Relaxed crystal structures

TiOF2 (P3121), relaxed in r2SCAN+U:
{"group": "P3_121", "cell": {"a": 5.417, "c": 6.553}, "sites": [["Ti", "3a", 0.3019, 0, "1/3"], ["O", "3b", 0.8211, 0, "5/6"], ["F", "6c", 0.3147, 0.5021, 0.8499]]}

TiOF2 (I4122), relaxed in r2SCAN+U:
{"group": "I4_122", "cell": {"a": 7.346, "c": 10.07}, "sites": [["Ti", "8f", 0.0195, 0.25, 0.125], ["O", "8d", 0.1787, 0.1787, 0], ["F", "8e", -0.1841, 0.1841, 0], ["F", "8c", 0, 0, 0.1919]]}

TiOF2 (P-6m2), relaxed in r2SCAN+U:
{"group": "P-6m2", "cell": {"a": 7.365, "c": 3.885}, "sites": [["Ti", "3j", 0.4896, 0.5104, 0], ["O", "3j", 0.2133, 0.7867, 0], ["F", "3j", 0.7855, 0.2145, 0], ["F", "3k", 0.5059, 0.4941, 0.5]]}

SrTiF6 (Fm-3m), relaxed in r2SCAN+U:
{"group": "Fm-3m", "cell": {"a": 8.577}, "sites": [["Ti", "4a", 0, 0, 0], ["Sr", "4b", 0.5, 0.5, 0.5], ["F", "24e", 0.2185, 0, 0]]}

TiOF2 (P6mm), relaxed in r2SCAN+U:
{"group": "P6mm", "cell": {"a": 7.553, "c": 3.776}, "sites": [["Ti", "3c", 0.5, 0, 0.058], ["O", "3c", 0.5, 0, 0.5027], ["F", "6e", 0.2128, 0.7872, 0.0032]]}

SrTiF6 (P-31c), relaxed in r2SCAN+U:
{"group": "P-31c", "cell": {"a": 5.446, "c": 10.166}, "sites": [["Ti", "2b", 0, 0, 0], ["Sr", "2c", "1/3", "2/3", 0.25], ["F", "12i", 0.2757, 0.2839, 0.1074]]}

PbTiF6 (Fm-3m), relaxed in r2SCAN+U:
{"group": "Fm-3m", "cell": {"a": 8.652}, "sites": [["Ti", "4a", 0, 0, 0], ["Pb", "4b", 0.5, 0.5, 0.5], ["F", "24e", 0.2168, 0, 0]]}

TiOF2 (Amm2), relaxed in r2SCAN+U:
{"group": "Amm2", "cell": {"a": 3.884, "b": 7.35, "c": 12.74}, "sites": [["Ti", "2b", 0.5, 0, 0.515], ["Ti", "4e", 0.5, 0.2596, 0.7449], ["O", "4e", 0.5, 0.1798, 0.611], ["O", "2b", 0.5, 0, 0.2187], ["F", "2b", 0.5, 0, 0.7941], ["F", "4e", 0.5, 0.1826, 0.3981], ["F", "2a", 0, 0, 0.4976], ["F", "4d", 0, 0.2446, 0.7589]]}
